Relaxed structures from a DFT study of interstitial Fe inside the layer in free-standing monolayer 2H-MoTe2

They can include metastable forms and reference structures, such as a clean host or a free molecule. Learned potentials proposed many of the starting structures, and made any amorphous part.

A slab (FeMo36Te72, charge -1, net moment 3 μB), relaxed in HSE06:
109
Lattice="21.0747 0 0 -10.5374 18.2512 0 0 0 20" pbc="T T F"
Te -1.765 5.277 8.119
Te 5.119 17.142 8.113
Te -5.151 17.18 8.139
Te 7.031 2.016 8.223
Te 10.544 2.031 8.207
Te 14.066 2.013 8.217
Te 0.005 2.264 8.189
Te 5.258 5.078 8.219
Te 8.778 5.068 8.219
Te 12.301 5.066 8.224
Te 15.825 5.066 8.218
Te 1.767 5.222 8.151
Te 7.029 8.11 8.211
Te 10.537 8.111 8.213
Te 14.047 8.11 8.211
Te -3.53 8.166 8.214
Te 0.01 8.189 8.212
Te 3.528 8.156 8.207
Te 5.252 11.14 8.2
Te -5.257 11.154 8.198
Te -1.751 11.171 8.202
Te 1.746 11.167 8.199
Te 8.769 11.153 8.224
Te 12.305 11.151 8.222
Te 6.937 14.148 8.188
Te -6.961 14.162 8.191
Te -3.48 14.176 8.217
Te -0.004 14.185 8.197
Te 3.46 14.152 8.206
Te 10.543 14.182 8.225
Te 8.709 17.126 8.241
Te -8.682 17.156 8.202
Te -1.728 17.225 8.206
Te 1.727 17.225 8.22
Te 3.499 1.992 8.291
Te 17.647 1.964 8.309
Mo 10.533 0.009 10
Fe 1.304 0.726 10
Mo 19.626 0.857 10
Mo 8.797 3.035 10
Mo 12.305 3.024 10
Mo 15.808 3.039 10
Mo 5.286 3.052 10
Mo 1.776 3.321 10
Mo -1.714 3.442 10
Mo -3.509 6.141 10
Mo 3.503 6.15 10
Mo 7.019 6.089 10
Mo 10.538 6.085 10
Mo 14.071 6.084 10
Mo -0.005 6.175 10
Mo -5.284 9.148 10
Mo 5.277 9.136 10
Mo 8.778 9.117 10
Mo 12.298 9.112 10
Mo -1.757 9.168 10
Mo 1.771 9.169 10
Mo -3.5 12.149 10
Mo 3.492 12.141 10
Mo 6.972 12.148 10
Mo 10.54 12.149 10
Mo -6.979 12.152 10
Mo -0.002 12.174 10
Mo -8.692 15.096 10
Mo 8.683 15.054 10
Mo -5.211 15.209 10
Mo -1.725 15.198 10
Mo 1.728 15.182 10
Mo 5.173 15.188 10
Mo 6.746 17.978 10
Mo -6.798 18.086 10
Mo -3.474 18.209 10
Mo 3.496 18.224 10
Te 3.499 1.992 11.709
Te 17.647 1.964 11.691
Te 7.031 2.016 11.778
Te 10.544 2.031 11.793
Te 14.066 2.013 11.783
Te 0.005 2.264 11.811
Te 5.258 5.078 11.781
Te 8.778 5.068 11.781
Te 12.301 5.066 11.776
Te 15.825 5.066 11.782
Te 1.767 5.222 11.849
Te 7.029 8.11 11.789
Te 10.537 8.111 11.787
Te 14.047 8.11 11.789
Te -3.53 8.166 11.786
Te 0.01 8.189 11.789
Te 3.528 8.156 11.794
Te 5.252 11.14 11.8
Te -5.257 11.154 11.802
Te -1.751 11.171 11.799
Te 1.746 11.167 11.801
Te 8.769 11.153 11.776
Te 12.305 11.151 11.778
Te 6.937 14.148 11.812
Te -6.961 14.162 11.81
Te -3.48 14.176 11.783
Te -0.004 14.185 11.803
Te 3.46 14.152 11.794
Te 10.543 14.182 11.775
Te 8.709 17.126 11.759
Te -8.683 17.156 11.798
Te -1.728 17.225 11.794
Te 1.727 17.225 11.781
Te -1.765 5.277 11.881
Te 5.119 17.143 11.887
Te -5.151 17.18 11.861

A slab (FeMo36Te72, charge -2, net moment 4 μB), relaxed in HSE06:
109
Lattice="21.0747 0 0 -10.5374 18.2512 0 0 0 20" pbc="T T F"
Te -1.756 5.253 8.091
Te -8.619 17.144 8.089
Te 5.108 17.144 8.089
Te 3.532 1.987 8.228
Te 7.035 2.024 8.209
Te 10.528 2.024 8.209
Te 14.031 1.987 8.227
Te 1.732 5.105 8.225
Te 5.255 5.061 8.228
Te 8.781 5.069 8.219
Te 12.307 5.061 8.228
Te 15.829 5.105 8.225
Te 3.515 8.121 8.21
Te 7.025 8.111 8.218
Te 10.537 8.111 8.218
Te 14.048 8.121 8.21
Te -3.517 8.173 8.216
Te 0.004 8.173 8.216
Te 5.26 11.146 8.209
Te 12.302 11.146 8.209
Te -5.257 11.158 8.208
Te -1.756 11.177 8.201
Te 1.745 11.158 8.208
Te 8.781 11.169 8.229
Te -6.972 14.159 8.217
Te -3.49 14.181 8.2
Te -0.022 14.181 8.2
Te 3.46 14.159 8.217
Te 6.983 14.197 8.225
Te 10.581 14.197 8.225
Te -5.21 17.208 8.214
Te -1.756 17.224 8.21
Te 1.699 17.208 8.215
Te 0.021 2.039 8.298
Te 17.541 2.039 8.299
Te 8.782 17.211 8.299
Fe 19.319 1.012 9.996
Mo 5.291 3.018 10.001
Mo 8.781 3.036 10.001
Mo 12.271 3.018 10.001
Mo 1.825 3.083 10
Mo 15.736 3.083 10
Mo -1.756 3.451 9.999
Mo 3.503 6.112 10.001
Mo 7.022 6.082 10.001
Mo 10.54 6.082 10.001
Mo 14.059 6.112 10.001
Mo -3.449 6.163 10.001
Mo -0.064 6.163 10.001
Mo 5.266 9.127 10.001
Mo 8.781 9.127 10.001
Mo 12.296 9.127 10.001
Mo -5.282 9.151 10.001
Mo -1.756 9.186 10.001
Mo 1.769 9.151 10.001
Mo -7.007 12.14 10.001
Mo 3.495 12.14 10.001
Mo -3.5 12.174 10.001
Mo -0.012 12.174 10.001
Mo 6.993 12.16 10.001
Mo 10.569 12.16 10.001
Mo 8.782 15.127 10
Mo -8.681 15.225 10
Mo -5.212 15.178 10.001
Mo -1.756 15.192 10.001
Mo 1.701 15.178 10.001
Mo 5.169 15.225 10
Mo -10.179 18.044 9.999
Mo 6.668 18.044 9.999
Mo -6.985 18.15 10
Mo -3.483 18.249 10.001
Mo -0.029 18.249 10.001
Mo 3.474 18.151 10
Te 0.02 2.039 11.7
Te 17.542 2.039 11.699
Te 8.782 17.212 11.699
Te 3.531 1.987 11.773
Te 7.035 2.024 11.793
Te 10.528 2.024 11.793
Te 14.031 1.987 11.774
Te 1.732 5.105 11.776
Te 5.255 5.061 11.774
Te 8.781 5.069 11.783
Te 12.307 5.061 11.774
Te 15.83 5.105 11.776
Te 3.515 8.121 11.792
Te 7.025 8.111 11.784
Te 10.537 8.111 11.784
Te 14.048 8.121 11.792
Te -3.517 8.172 11.786
Te 0.004 8.173 11.786
Te 5.261 11.146 11.793
Te 12.302 11.146 11.793
Te -5.257 11.158 11.794
Te -1.756 11.177 11.802
Te 1.745 11.158 11.794
Te 8.781 11.169 11.773
Te -6.972 14.16 11.784
Te -3.49 14.181 11.802
Te -0.021 14.181 11.802
Te 3.461 14.16 11.784
Te 6.983 14.197 11.776
Te 10.58 14.197 11.776
Te -5.21 17.208 11.787
Te -1.756 17.224 11.792
Te 1.699 17.208 11.787
Te -1.756 5.252 11.91
Te -8.621 17.145 11.911
Te 5.109 17.145 11.911

A slab (FeMo36Te72, charge -2, net moment 2 μB), relaxed in HSE06:
109
Lattice="21.0747 0 0 -10.5374 18.2512 0 0 0 20" pbc="T T F"
Te 3.616 1.966 8.137
Te -1.786 5.262 8.079
Te 5.123 17.149 8.105
Te -8.625 17.172 8.1
Te 7.07 2.016 8.208
Te 10.538 2.02 8.21
Te 14.023 1.994 8.213
Te 5.257 5.044 8.239
Te 8.786 5.069 8.21
Te 12.301 5.065 8.227
Te 15.819 5.106 8.238
Te 3.507 8.106 8.2
Te 7.02 8.104 8.224
Te 10.534 8.115 8.222
Te 14.043 8.129 8.208
Te -3.525 8.193 8.214
Te -0.004 8.177 8.206
Te 5.264 11.14 8.212
Te -5.261 11.173 8.214
Te -1.755 11.185 8.199
Te 1.749 11.152 8.217
Te 8.782 11.169 8.224
Te 12.299 11.156 8.211
Te -6.971 14.168 8.202
Te -3.484 14.188 8.201
Te -0.012 14.184 8.204
Te 3.473 14.159 8.214
Te 6.995 14.197 8.224
Te 10.584 14.216 8.238
Te -5.21 17.211 8.236
Te -1.742 17.22 8.2
Te 1.712 17.21 8.218
Te 17.519 2.033 8.281
Te 0.046 2.089 8.332
Te 1.705 5.063 8.28
Te 8.779 17.234 8.29
Fe 19.336 1.059 10.007
Mo 2.021 2.965 10
Mo 5.306 2.973 10.001
Mo 8.8 3.045 10.002
Mo 12.279 3.018 10.001
Mo 15.722 3.056 10
Mo -1.863 3.48 10
Mo 3.507 6.115 10.001
Mo 7.035 6.068 10.002
Mo 10.533 6.081 10.002
Mo 14.043 6.121 10.001
Mo -3.463 6.188 10
Mo -0.131 6.184 10
Mo 1.77 9.133 10.001
Mo 5.252 9.118 10.001
Mo 8.777 9.133 10.002
Mo 12.296 9.135 10.002
Mo -5.292 9.164 10.002
Mo -1.757 9.2 10.002
Mo 3.505 12.145 10.002
Mo -7.015 12.165 10.002
Mo -3.493 12.184 10.002
Mo -0.013 12.176 10.002
Mo 7.003 12.161 10.001
Mo 10.562 12.167 10.001
Mo -8.653 15.236 10
Mo -5.222 15.162 10.002
Mo -1.748 15.203 10.002
Mo 1.719 15.178 10.002
Mo 5.187 15.215 10.001
Mo 8.773 15.162 10
Mo -10.21 18.045 10
Mo 6.703 18.068 10
Mo -6.988 18.224 10
Mo -3.452 18.246 10.002
Mo -0.024 18.243 10.002
Mo 3.482 18.174 10.001
Te 17.518 2.034 11.72
Te 0.048 2.09 11.669
Te 1.704 5.063 11.72
Te 8.779 17.232 11.712
Te 7.069 2.016 11.795
Te 10.539 2.021 11.793
Te 14.024 1.994 11.788
Te 5.257 5.044 11.763
Te 8.786 5.07 11.793
Te 12.301 5.065 11.775
Te 15.819 5.106 11.762
Te 3.507 8.106 11.802
Te 7.02 8.104 11.779
Te 10.534 8.115 11.781
Te 14.043 8.128 11.795
Te -3.525 8.192 11.788
Te -0.004 8.176 11.796
Te 5.264 11.14 11.79
Te -5.261 11.172 11.79
Te -1.755 11.184 11.806
Te 1.75 11.151 11.787
Te 8.782 11.17 11.779
Te 12.298 11.156 11.791
Te -6.972 14.168 11.801
Te -3.484 14.188 11.804
Te -0.011 14.184 11.801
Te 3.474 14.159 11.789
Te 6.995 14.198 11.777
Te 10.584 14.217 11.762
Te -5.21 17.211 11.766
Te -1.742 17.221 11.804
Te 1.713 17.21 11.784
Te 3.615 1.966 11.864
Te -1.786 5.262 11.921
Te 5.124 17.149 11.896
Te -8.625 17.172 11.9

A slab (FeMo36Te72, charge +2, net moment 2 μB), relaxed in rev-vdW-DF2:
109
Lattice="21.2289 0 0 -10.6145 18.3848 0 0 0 20" pbc="T T F"
Te -1.768 5.244 8.061
Te -8.727 17.297 8.06
Te 5.19 17.297 8.06
Te 3.555 2.033 8.186
Te 14.138 2.033 8.187
Te 7.088 2.052 8.181
Te 10.605 2.052 8.18
Te 1.769 5.127 8.187
Te 5.311 5.109 8.195
Te 8.847 5.114 8.182
Te 12.382 5.109 8.197
Te 15.924 5.127 8.186
Te -3.552 8.195 8.199
Te 0.016 8.195 8.198
Te 3.551 8.177 8.18
Te 7.082 8.169 8.182
Te 10.611 8.169 8.181
Te 14.142 8.177 8.181
Te -5.304 11.237 8.179
Te -1.768 11.242 8.184
Te 1.768 11.237 8.181
Te 5.31 11.224 8.179
Te 8.847 11.234 8.195
Te 12.383 11.224 8.18
Te -7.062 14.276 8.198
Te -3.531 14.297 8.184
Te -0.005 14.297 8.182
Te 3.526 14.276 8.198
Te 7.06 14.293 8.186
Te 10.633 14.293 8.184
Te -5.279 17.366 8.197
Te -1.768 17.362 8.181
Te 1.742 17.365 8.199
Te 0.005 2.046 8.257
Te 17.688 2.046 8.257
Te 8.846 17.361 8.255
Mo 7.098 0.015 9.999
Mo 10.594 0.017 10
Fe 19.461 1.022 9.999
Mo 1.817 3.092 10
Mo 5.315 3.051 9.999
Mo 8.847 3.076 9.999
Mo 12.377 3.05 10
Mo 15.876 3.093 10.001
Mo -1.768 3.434 10.001
Mo -3.507 6.122 10.001
Mo -0.029 6.123 10.001
Mo 3.531 6.143 10
Mo 7.083 6.133 9.999
Mo 10.61 6.134 9.999
Mo 14.164 6.142 10
Mo -1.767 9.207 10
Mo 1.793 9.204 10
Mo 5.317 9.189 9.999
Mo 8.848 9.187 9.998
Mo 12.375 9.188 9.999
Mo 15.899 9.206 10
Mo 3.542 12.231 9.999
Mo 14.153 12.231 9.999
Mo -3.539 12.256 10
Mo 0.002 12.258 10
Mo 7.061 12.259 9.999
Mo 10.631 12.26 9.999
Mo -5.294 15.316 9.999
Mo -1.767 15.322 10
Mo 1.757 15.314 10
Mo 8.847 15.269 9.999
Mo -8.835 15.351 9.999
Mo 5.297 15.351 10
Mo -10.295 18.201 10
Mo 6.758 18.201 10
Mo -7.096 18.363 9.999
Mo 3.559 18.362 10
Te 0.005 2.046 11.743
Te 17.688 2.045 11.744
Te 8.846 17.361 11.744
Te 3.556 2.033 11.814
Te 14.137 2.033 11.814
Te 7.088 2.052 11.818
Te 10.605 2.052 11.82
Te 1.769 5.127 11.814
Te 5.311 5.11 11.804
Te 8.847 5.114 11.816
Te 12.382 5.11 11.803
Te 15.924 5.127 11.815
Te -3.552 8.196 11.801
Te 0.016 8.196 11.802
Te 3.552 8.178 11.818
Te 7.083 8.17 11.816
Te 10.61 8.17 11.817
Te 14.142 8.178 11.819
Te -5.304 11.238 11.82
Te -1.768 11.243 11.816
Te 1.769 11.237 11.818
Te 5.31 11.224 11.819
Te 8.847 11.233 11.802
Te 12.383 11.224 11.818
Te -7.062 14.276 11.8
Te -3.532 14.297 11.815
Te -0.005 14.297 11.817
Te 3.526 14.275 11.801
Te 7.06 14.292 11.812
Te 10.633 14.292 11.813
Te -5.279 17.366 11.801
Te -1.768 17.362 11.819
Te 1.742 17.365 11.801
Te -1.768 5.244 11.94
Te -8.726 17.296 11.939
Te 5.19 17.296 11.94

A slab (FeMo36Te72, charge +1, net moment 3 μB), relaxed in rev-vdW-DF2:
109
Lattice="21.2289 0 0 -10.6145 18.3848 0 0 0 20" pbc="T T F"
Te -1.77 5.247 8.073
Te -8.723 17.291 8.075
Te 5.184 17.292 8.075
Te 3.553 2.029 8.188
Te 7.086 2.047 8.183
Te 10.605 2.047 8.182
Te 14.138 2.029 8.187
Te 1.765 5.125 8.187
Te 5.306 5.106 8.197
Te 8.846 5.111 8.186
Te 12.385 5.106 8.198
Te 15.925 5.126 8.186
Te -3.551 8.2 8.196
Te 0.013 8.2 8.196
Te 3.548 8.176 8.184
Te 7.08 8.169 8.186
Te 10.611 8.169 8.185
Te 14.144 8.177 8.183
Te -5.304 11.237 8.18
Te -1.769 11.244 8.184
Te 1.766 11.237 8.181
Te 5.307 11.224 8.183
Te 8.846 11.236 8.2
Te 12.384 11.224 8.184
Te -7.057 14.273 8.198
Te -3.53 14.295 8.184
Te -0.008 14.294 8.183
Te 3.519 14.272 8.198
Te 7.058 14.292 8.19
Te 10.632 14.291 8.188
Te -5.275 17.359 8.196
Te -1.769 17.359 8.181
Te 1.737 17.359 8.197
Te 0.012 2.048 8.254
Te 17.679 2.048 8.257
Te 8.845 17.347 8.256
Mo 7.098 0.009 9.999
Mo 10.592 0.01 10
Fe 19.46 1.02 10
Mo 5.315 3.048 9.999
Mo 12.375 3.047 9.999
Mo 1.821 3.093 9.999
Mo 8.846 3.07 9.999
Mo 15.869 3.094 9.999
Mo -1.769 3.415 9.999
Mo -3.51 6.141 9.999
Mo -0.029 6.142 9.999
Mo 3.529 6.141 10
Mo 7.08 6.13 9.999
Mo 10.611 6.131 9.999
Mo 14.163 6.143 9.999
Mo -1.768 9.212 9.999
Mo 1.788 9.206 9.999
Mo 5.314 9.189 10
Mo 8.847 9.187 10
Mo 12.377 9.188 10
Mo 15.902 9.208 9.999
Mo 3.536 12.23 10
Mo 14.157 12.23 10
Mo -3.538 12.256 9.999
Mo 0 12.258 9.999
Mo 7.057 12.257 10.001
Mo 10.633 12.258 10.001
Mo -8.821 15.337 10.001
Mo -5.289 15.311 10
Mo -1.768 15.319 9.999
Mo 1.75 15.309 10
Mo 5.281 15.338 10.001
Mo 8.846 15.258 10.002
Mo -10.309 18.207 10.001
Mo 6.771 18.206 10.001
Mo -7.079 18.352 10
Mo 3.541 18.353 10
Te 0.012 2.049 11.745
Te 17.679 2.049 11.744
Te 8.845 17.348 11.746
Te 3.553 2.029 11.812
Te 7.086 2.047 11.816
Te 10.605 2.047 11.817
Te 14.137 2.029 11.812
Te 1.765 5.125 11.812
Te 5.306 5.106 11.801
Te 8.846 5.11 11.813
Te 12.385 5.106 11.801
Te 15.925 5.126 11.812
Te -3.551 8.2 11.802
Te 0.013 8.2 11.803
Te 3.547 8.176 11.816
Te 7.08 8.168 11.814
Te 10.612 8.168 11.814
Te 14.144 8.176 11.816
Te -5.303 11.236 11.819
Te -1.769 11.244 11.815
Te 1.765 11.236 11.818
Te 5.307 11.223 11.818
Te 8.846 11.235 11.802
Te 12.385 11.224 11.817
Te -7.057 14.272 11.803
Te -3.53 14.294 11.815
Te -0.008 14.294 11.817
Te 3.518 14.272 11.803
Te 7.057 14.292 11.813
Te 10.633 14.291 11.815
Te -5.275 17.359 11.804
Te -1.769 17.359 11.818
Te 1.736 17.359 11.802
Te -1.77 5.248 11.924
Te -8.723 17.291 11.926
Te 5.183 17.292 11.927

A slab (FeMo36Te72, net moment 2 μB), relaxed in rev-vdW-DF2:
109
Lattice="21.2289 0 0 -10.6145 18.3848 0 0 0 20" pbc="T T F"
Te -1.77 5.257 8.079
Te -8.718 17.29 8.078
Te 5.177 17.29 8.078
Te 3.549 2.026 8.19
Te 7.083 2.046 8.187
Te 10.605 2.046 8.186
Te 14.14 2.026 8.19
Te 1.758 5.126 8.19
Te 5.3 5.104 8.203
Te 8.844 5.111 8.19
Te 12.388 5.104 8.203
Te 15.93 5.127 8.19
Te -3.55 8.209 8.198
Te 0.009 8.208 8.198
Te 3.543 8.177 8.187
Te 7.078 8.17 8.189
Te 10.611 8.17 8.189
Te 14.146 8.178 8.186
Te -5.302 11.239 8.182
Te -1.77 11.249 8.184
Te 1.762 11.239 8.182
Te 5.304 11.227 8.185
Te 8.844 11.242 8.202
Te 12.385 11.228 8.185
Te -7.05 14.273 8.197
Te -3.527 14.293 8.183
Te -0.013 14.293 8.183
Te 3.51 14.272 8.197
Te 7.054 14.299 8.188
Te 10.634 14.299 8.188
Te -5.271 17.355 8.197
Te -1.77 17.357 8.183
Te 1.731 17.354 8.197
Te 0.007 2.049 8.264
Te 17.68 2.049 8.264
Te 8.844 17.354 8.264
Mo 7.1 0.006 10.001
Mo 10.588 0.006 10.001
Fe 19.458 1.022 9.997
Mo 5.314 3.045 10.001
Mo 12.374 3.045 10.001
Mo 1.821 3.096 10
Mo 8.844 3.069 10.002
Mo 15.866 3.096 10
Mo -1.771 3.418 10
Mo 3.524 6.145 10.001
Mo 7.077 6.13 10.001
Mo 10.611 6.131 10.001
Mo 14.165 6.146 10.001
Mo -3.505 6.16 10.001
Mo -0.036 6.159 10.001
Mo -1.77 9.225 10.001
Mo 1.785 9.212 10.001
Mo 5.31 9.191 10.001
Mo 8.844 9.19 10
Mo 12.378 9.191 10.001
Mo 15.903 9.213 10.001
Mo 3.529 12.232 10
Mo 14.16 12.232 10
Mo -3.536 12.259 10.001
Mo -0.005 12.259 10.001
Mo 7.054 12.26 9.999
Mo 10.635 12.261 9.999
Mo -8.804 15.337 9.999
Mo -5.281 15.306 10.001
Mo -1.77 15.317 10.001
Mo 1.74 15.305 10
Mo 5.263 15.336 9.999
Mo 8.844 15.258 9.999
Mo -10.31 18.21 9.999
Mo 6.769 18.209 9.999
Mo -7.068 18.339 10
Mo 3.528 18.34 10
Te 0.007 2.048 11.735
Te 17.681 2.048 11.734
Te 8.844 17.354 11.733
Te 3.548 2.025 11.811
Te 7.083 2.045 11.816
Te 10.605 2.045 11.816
Te 14.14 2.026 11.811
Te 1.758 5.126 11.812
Te 5.3 5.104 11.8
Te 8.844 5.111 11.813
Te 12.388 5.104 11.799
Te 15.93 5.126 11.812
Te -3.55 8.209 11.805
Te 0.009 8.208 11.805
Te 3.543 8.178 11.816
Te 7.078 8.17 11.812
Te 10.611 8.17 11.812
Te 14.145 8.178 11.815
Te -5.303 11.24 11.82
Te -1.77 11.25 11.819
Te 1.762 11.239 11.82
Te 5.304 11.228 11.815
Te 8.844 11.243 11.798
Te 12.385 11.228 11.815
Te -7.051 14.273 11.803
Te -3.528 14.293 11.819
Te -0.012 14.293 11.819
Te 3.511 14.272 11.803
Te 7.054 14.299 11.81
Te 10.634 14.299 11.811
Te -5.272 17.354 11.805
Te -1.77 17.357 11.819
Te 1.731 17.354 11.804
Te -1.771 5.256 11.922
Te -8.719 17.29 11.921
Te 5.178 17.29 11.921

A slab (FeMo36Te72, charge -1, net moment 3 μB), relaxed in rev-vdW-DF2:
109
Lattice="21.2289 0 0 -10.6145 18.3848 0 0 0 20" pbc="T T F"
Te -1.77 5.268 8.069
Te -8.716 17.284 8.07
Te 5.178 17.285 8.07
Te 3.544 2.011 8.199
Te 7.081 2.038 8.187
Te 10.609 2.038 8.187
Te 14.147 2.012 8.198
Te 1.753 5.126 8.197
Te 5.296 5.097 8.199
Te 8.845 5.105 8.193
Te 12.393 5.097 8.199
Te 15.937 5.126 8.196
Te -3.548 8.215 8.198
Te 0.009 8.216 8.198
Te 3.543 8.176 8.187
Te 7.078 8.166 8.189
Te 10.612 8.166 8.189
Te 14.147 8.176 8.187
Te -5.302 11.242 8.18
Te 1.764 11.242 8.18
Te 5.306 11.227 8.184
Te 8.845 11.241 8.203
Te 12.385 11.227 8.185
Te -1.769 11.254 8.18
Te -7.051 14.275 8.203
Te -3.525 14.291 8.178
Te -0.013 14.291 8.178
Te 3.513 14.275 8.202
Te 7.058 14.299 8.186
Te 10.632 14.299 8.186
Te -5.266 17.347 8.191
Te 1.728 17.347 8.192
Te -1.769 17.351 8.18
Te -0.002 2.054 8.269
Te 17.693 2.054 8.271
Te 8.846 17.363 8.28
Fe 19.46 1.018 9.999
Mo 5.316 3.043 9.999
Mo 12.375 3.042 9.999
Mo 1.812 3.092 10
Mo 8.845 3.059 9.998
Mo 15.877 3.092 10
Mo -1.768 3.445 10.001
Mo 3.531 6.144 9.999
Mo 7.071 6.125 9.998
Mo 10.619 6.126 9.998
Mo 14.159 6.144 9.999
Mo -3.49 6.169 9.999
Mo -0.051 6.172 10
Mo -1.769 9.237 9.999
Mo 1.787 9.219 9.999
Mo 5.312 9.192 9.999
Mo 8.845 9.186 9.998
Mo 12.378 9.191 9.999
Mo 15.903 9.219 9.999
Mo 3.53 12.23 9.998
Mo 14.16 12.23 9.998
Mo -3.535 12.262 9.998
Mo -0.004 12.262 9.998
Mo 7.054 12.261 9.999
Mo 10.636 12.261 9.999
Mo 8.845 15.25 10
Mo -8.811 15.34 9.999
Mo -5.269 15.305 9.998
Mo -1.769 15.311 9.998
Mo 1.732 15.304 9.998
Mo 5.272 15.34 9.999
Mo -10.28 18.215 10
Mo 6.744 18.214 10.001
Mo -7.064 18.304 9.999
Mo 3.527 18.307 9.999
Mo -3.511 18.379 9.998
Mo -0.027 18.38 9.998
Te -0.001 2.054 11.731
Te 17.692 2.055 11.73
Te 8.846 17.363 11.72
Te 3.544 2.011 11.8
Te 7.082 2.038 11.81
Te 10.609 2.038 11.81
Te 14.146 2.012 11.801
Te 1.753 5.127 11.802
Te 5.297 5.097 11.799
Te 8.845 5.105 11.804
Te 12.393 5.097 11.798
Te 15.936 5.126 11.803
Te -3.548 8.216 11.799
Te 0.01 8.217 11.801
Te 3.543 8.177 11.81
Te 7.078 8.166 11.808
Te 10.612 8.166 11.808
Te 14.147 8.176 11.81
Te -5.302 11.242 11.817
Te 1.764 11.243 11.817
Te 5.305 11.227 11.813
Te 8.845 11.241 11.794
Te 12.385 11.227 11.813
Te -1.769 11.255 11.816
Te -7.05 14.274 11.794
Te -3.525 14.291 11.818
Te -0.013 14.291 11.818
Te 3.512 14.274 11.795
Te 7.057 14.299 11.813
Te 10.633 14.298 11.813
Te -5.265 17.346 11.806
Te 1.728 17.347 11.805
Te -1.769 17.351 11.816
Te -1.77 5.27 11.931
Te -8.714 17.283 11.929
Te 5.176 17.283 11.93

A slab (FeMo36Te72, charge -2, net moment 4 μB), relaxed in rev-vdW-DF2:
109
Lattice="21.2289 0 0 -10.6145 18.3848 0 0 0 20" pbc="T T F"
Te -1.758 5.315 8.087
Te 1.787 5.297 8.088
Te -5.232 17.306 8.098
Te 5.185 17.262 8.088
Te 7.057 2.025 8.198
Te 10.621 2.036 8.188
Te 14.189 2.004 8.197
Te 0.054 2.261 8.187
Te 5.282 5.108 8.202
Te 8.842 5.091 8.203
Te 12.413 5.084 8.206
Te 15.985 5.09 8.216
Te 10.622 8.15 8.191
Te -3.55 8.244 8.181
Te 3.554 8.229 8.188
Te 7.08 8.159 8.19
Te 14.163 8.157 8.193
Te 0.002 8.26 8.207
Te -5.306 11.247 8.178
Te 5.294 11.228 8.176
Te 8.834 11.214 8.208
Te 12.398 11.218 8.204
Te -1.771 11.273 8.177
Te 1.755 11.262 8.176
Te 10.608 14.238 8.158
Te -7.062 14.297 8.194
Te -3.529 14.288 8.194
Te -0.014 14.299 8.175
Te 3.495 14.262 8.191
Te 7.024 14.258 8.185
Te 8.824 17.245 8.236
Te 1.741 17.344 8.195
Te -1.766 17.356 8.196
Te 3.469 2.003 8.289
Te 17.818 1.956 8.295
Te -8.869 17.329 8.271
Mo 10.608 0 10.001
Fe 1.382 0.872 9.997
Mo 19.827 0.876 9.999
Mo 8.847 3.04 10.001
Mo 12.404 3.027 10.001
Mo 15.948 3.026 10
Mo 5.302 3.063 10
Mo 1.782 3.445 9.999
Mo -1.713 3.48 10
Mo 7.065 6.125 10.001
Mo 10.627 6.11 10.001
Mo 14.192 6.118 10.001
Mo -3.478 6.23 10
Mo 0.027 6.204 10
Mo 3.512 6.203 10
Mo -5.314 9.221 10.001
Mo 5.321 9.21 10.001
Mo 8.849 9.16 10.001
Mo 12.392 9.164 10.001
Mo -1.791 9.264 10.001
Mo 1.787 9.256 10.001
Mo -7.041 12.248 10.001
Mo 3.52 12.23 10.001
Mo 7.026 12.229 10.001
Mo 10.618 12.233 10.001
Mo -3.536 12.25 10.001
Mo -0.007 12.275 10.001
Mo 8.833 15.139 10
Mo 12.351 15.192 10
Mo -5.267 15.34 10
Mo -1.759 15.307 10.001
Mo 1.734 15.296 10.001
Mo 5.235 15.299 10
Mo 6.815 18.11 10
Mo -6.873 18.194 9.999
Mo -3.55 18.341 10
Mo 3.532 18.318 10
Te 3.469 2.003 11.71
Te 17.819 1.956 11.704
Te -8.871 17.331 11.725
Te 7.057 2.025 11.802
Te 10.621 2.036 11.813
Te 14.19 2.005 11.804
Te 0.054 2.26 11.81
Te 5.282 5.108 11.799
Te 8.842 5.091 11.799
Te 12.413 5.084 11.795
Te 15.985 5.09 11.785
Te 10.622 8.15 11.81
Te -3.549 8.244 11.821
Te 3.554 8.229 11.813
Te 7.079 8.159 11.811
Te 14.163 8.157 11.809
Te 0.002 8.26 11.794
Te -5.306 11.247 11.824
Te 5.294 11.228 11.826
Te 8.834 11.214 11.793
Te 12.398 11.218 11.797
Te -1.771 11.273 11.825
Te 1.755 11.262 11.826
Te 10.609 14.239 11.842
Te -7.062 14.297 11.807
Te -3.529 14.288 11.808
Te -0.014 14.299 11.826
Te 3.495 14.262 11.81
Te 7.024 14.258 11.816
Te 8.825 17.246 11.764
Te 1.741 17.344 11.806
Te -1.766 17.356 11.805
Te -1.758 5.314 11.913
Te 1.787 5.296 11.912
Te -5.233 17.307 11.902
Te 5.185 17.263 11.913
